Relaxed structures from a DFT study of Co on Fe's site in Fe (Im-3m)

They can include metastable forms and reference structures, such as a clean host or a free molecule. Learned potentials proposed many of the starting structures, and made any amorphous part.

A periodic cell (CoFe127, net moment 285.8 μB), relaxed in RPBE:
128
Lattice="0 11.4422 0 11.4422 0 0 0 0 -11.4422" pbc="T T T"
Fe 1.429 1.429 -10.01
Fe 4.29 1.431 -10.013
Fe 7.152 1.431 -10.013
Fe 10.014 1.429 -10.01
Fe 1.431 4.29 -10.013
Fe 4.292 4.292 -10.013
Fe 7.15 4.292 -10.013
Fe 10.011 4.29 -10.013
Fe 4.292 7.15 -10.013
Fe 7.15 7.15 -10.013
Fe 1.431 7.152 -10.013
Fe 10.011 7.152 -10.013
Fe 1.429 10.014 -10.01
Fe 4.29 10.011 -10.013
Fe 7.152 10.011 -10.013
Fe 10.014 10.014 -10.01
Co 0 0 -8.582
Fe 2.867 0 -8.582
Fe 5.721 0 -8.582
Fe 8.575 0 -8.582
Fe 0 2.867 -8.582
Fe 2.862 2.862 -8.582
Fe 5.721 2.862 -8.582
Fe 8.58 2.862 -8.582
Fe 0 5.721 -8.582
Fe 2.862 5.721 -8.582
Fe 5.721 5.721 -8.582
Fe 8.58 5.721 -8.582
Fe 0 8.575 -8.582
Fe 2.862 8.58 -8.582
Fe 5.721 8.58 -8.582
Fe 8.58 8.58 -8.582
Fe 1.429 1.429 -7.153
Fe 4.29 1.431 -7.15
Fe 7.152 1.431 -7.15
Fe 10.014 1.429 -7.153
Fe 1.431 4.29 -7.15
Fe 10.011 4.29 -7.15
Fe 1.431 7.152 -7.15
Fe 10.011 7.152 -7.15
Fe 1.429 10.014 -7.153
Fe 4.29 10.011 -7.15
Fe 7.152 10.011 -7.15
Fe 10.014 10.014 -7.153
Fe 4.292 4.292 -7.15
Fe 7.15 4.292 -7.15
Fe 4.292 7.15 -7.15
Fe 7.15 7.15 -7.15
Fe 0 0 -5.715
Fe 2.862 0 -5.719
Fe 5.721 0 -5.72
Fe 8.58 0 -5.719
Fe 0 2.862 -5.719
Fe 2.865 2.865 -5.717
Fe 5.721 2.863 -5.719
Fe 8.578 2.865 -5.717
Fe 0 5.721 -5.72
Fe 2.863 5.721 -5.719
Fe 5.721 5.721 -5.72
Fe 8.579 5.721 -5.719
Fe 0 8.58 -5.719
Fe 2.865 8.578 -5.717
Fe 5.721 8.579 -5.719
Fe 8.578 8.578 -5.717
Fe 1.431 1.431 -4.291
Fe 4.292 1.432 -4.289
Fe 7.15 1.432 -4.289
Fe 10.011 1.431 -4.291
Fe 1.432 4.292 -4.289
Fe 4.293 4.293 -4.289
Fe 7.149 4.293 -4.289
Fe 10.011 4.292 -4.289
Fe 1.432 7.15 -4.289
Fe 4.293 7.149 -4.289
Fe 7.149 7.149 -4.289
Fe 10.011 7.15 -4.289
Fe 1.431 10.011 -4.291
Fe 4.292 10.011 -4.289
Fe 7.15 10.011 -4.289
Fe 10.011 10.011 -4.291
Fe 0 0 -2.861
Fe 2.862 0 -2.861
Fe 5.721 0 -2.861
Fe 8.58 0 -2.861
Fe 0 2.862 -2.861
Fe 2.863 2.863 -2.861
Fe 5.721 2.862 -2.861
Fe 8.579 2.863 -2.861
Fe 0 5.721 -2.861
Fe 2.862 5.721 -2.861
Fe 5.721 5.721 -2.861
Fe 8.581 5.721 -2.861
Fe 0 8.58 -2.861
Fe 2.863 8.579 -2.861
Fe 5.721 8.581 -2.861
Fe 8.579 8.579 -2.861
Fe 1.431 1.431 -1.43
Fe 4.292 1.432 -1.432
Fe 7.15 1.432 -1.432
Fe 10.011 1.431 -1.43
Fe 1.432 4.292 -1.432
Fe 4.293 4.293 -1.433
Fe 7.149 4.293 -1.433
Fe 10.011 4.292 -1.432
Fe 1.432 7.15 -1.432
Fe 4.293 7.149 -1.433
Fe 7.149 7.149 -1.433
Fe 10.011 7.15 -1.432
Fe 1.431 10.011 -1.43
Fe 4.292 10.011 -1.432
Fe 7.15 10.011 -1.432
Fe 10.011 10.011 -1.43
Fe 0 0 -0.006
Fe 2.862 0 -0.002
Fe 5.721 0 -0.002
Fe 8.58 0 -0.002
Fe 0 2.862 -0.002
Fe 2.865 2.865 -0.004
Fe 5.721 2.863 -0.002
Fe 8.578 2.865 -0.004
Fe 0 5.721 -0.002
Fe 2.863 5.721 -0.002
Fe 5.721 5.721 -0.001
Fe 8.579 5.721 -0.002
Fe 0 8.58 -0.002
Fe 2.865 8.578 -0.004
Fe 5.721 8.579 -0.002
Fe 8.578 8.578 -0.004

A periodic cell (CoFe127, net moment 268.9 μB), relaxed in PBEsol:
128
Lattice="0 11.1466 0 11.1466 0 0 0 0 -11.1466" pbc="T T T"
Fe 1.394 1.394 -9.754
Fe 4.179 1.394 -9.754
Fe 6.967 1.394 -9.754
Fe 9.753 1.394 -9.754
Fe 1.394 4.179 -9.754
Fe 4.181 4.181 -9.754
Fe 6.966 4.181 -9.754
Fe 9.752 4.179 -9.754
Fe 1.394 6.967 -9.754
Fe 4.181 6.966 -9.754
Fe 6.966 6.966 -9.754
Fe 9.752 6.967 -9.754
Fe 1.394 9.753 -9.754
Fe 4.179 9.752 -9.754
Fe 6.967 9.752 -9.754
Fe 9.753 9.753 -9.754
Co 0 0 -8.36
Fe 2.789 0 -8.36
Fe 5.573 0 -8.36
Fe 8.358 0 -8.36
Fe 0 2.789 -8.36
Fe 2.788 2.788 -8.36
Fe 5.573 2.787 -8.36
Fe 8.359 2.788 -8.36
Fe 0 5.573 -8.36
Fe 2.787 5.573 -8.36
Fe 5.573 5.573 -8.36
Fe 8.359 5.573 -8.36
Fe 0 8.358 -8.36
Fe 2.788 8.359 -8.36
Fe 5.573 8.359 -8.36
Fe 8.359 8.359 -8.36
Fe 1.394 1.394 -6.966
Fe 4.179 1.394 -6.966
Fe 6.967 1.394 -6.966
Fe 9.753 1.394 -6.966
Fe 1.394 4.179 -6.966
Fe 4.181 4.181 -6.966
Fe 6.966 4.181 -6.966
Fe 9.752 4.179 -6.966
Fe 1.394 6.967 -6.966
Fe 4.181 6.966 -6.966
Fe 6.966 6.966 -6.966
Fe 9.752 6.967 -6.966
Fe 1.394 9.753 -6.966
Fe 4.179 9.752 -6.966
Fe 6.967 9.752 -6.966
Fe 9.753 9.753 -6.966
Fe 0 0 -5.571
Fe 2.788 0 -5.572
Fe 5.573 0 -5.573
Fe 8.359 0 -5.572
Fe 0 2.788 -5.572
Fe 2.79 2.79 -5.57
Fe 5.573 2.788 -5.572
Fe 8.357 2.79 -5.57
Fe 0 5.573 -5.573
Fe 2.788 5.573 -5.572
Fe 5.573 5.573 -5.574
Fe 8.359 5.573 -5.572
Fe 0 8.359 -5.572
Fe 2.79 8.357 -5.57
Fe 5.573 8.359 -5.572
Fe 8.357 8.357 -5.57
Fe 1.394 1.394 -4.18
Fe 4.181 1.394 -4.179
Fe 6.966 1.394 -4.179
Fe 9.752 1.394 -4.18
Fe 1.394 4.181 -4.179
Fe 4.181 4.181 -4.179
Fe 6.966 4.181 -4.179
Fe 9.752 4.181 -4.179
Fe 1.394 6.966 -4.179
Fe 4.181 6.966 -4.179
Fe 6.966 6.966 -4.179
Fe 9.752 6.966 -4.179
Fe 1.394 9.752 -4.18
Fe 4.181 9.752 -4.179
Fe 6.966 9.752 -4.179
Fe 9.752 9.752 -4.18
Fe 0 0 -2.787
Fe 2.787 0 -2.787
Fe 5.573 0 -2.787
Fe 8.359 0 -2.787
Fe 0 2.787 -2.787
Fe 2.788 2.788 -2.787
Fe 5.573 2.786 -2.787
Fe 8.359 2.788 -2.787
Fe 0 5.573 -2.787
Fe 2.786 5.573 -2.787
Fe 5.573 5.573 -2.787
Fe 8.36 5.573 -2.787
Fe 0 8.359 -2.787
Fe 2.788 8.359 -2.787
Fe 5.573 8.36 -2.787
Fe 8.359 8.359 -2.787
Fe 1.394 1.394 -1.393
Fe 4.181 1.394 -1.394
Fe 6.966 1.394 -1.394
Fe 9.752 1.394 -1.393
Fe 1.394 4.181 -1.394
Fe 4.181 4.181 -1.394
Fe 6.966 4.181 -1.394
Fe 9.752 4.181 -1.394
Fe 1.394 6.966 -1.394
Fe 4.181 6.966 -1.394
Fe 6.966 6.966 -1.394
Fe 9.752 6.966 -1.394
Fe 1.394 9.752 -1.393
Fe 4.181 9.752 -1.394
Fe 6.966 9.752 -1.394
Fe 9.752 9.752 -1.393
Fe 0 0 -0.002
Fe 2.788 0 -0.001
Fe 5.573 0 -0.001
Fe 8.359 0 -0.001
Fe 0 2.788 -0.001
Fe 2.79 2.79 -0.003
Fe 5.573 2.788 -0.001
Fe 8.357 2.79 -0.003
Fe 0 5.573 -0.001
Fe 2.788 5.573 -0.001
Fe 5.573 5.573 0
Fe 8.359 5.573 -0.001
Fe 0 8.359 -0.001
Fe 2.79 8.357 -0.003
Fe 5.573 8.359 -0.001
Fe 8.357 8.357 -0.003
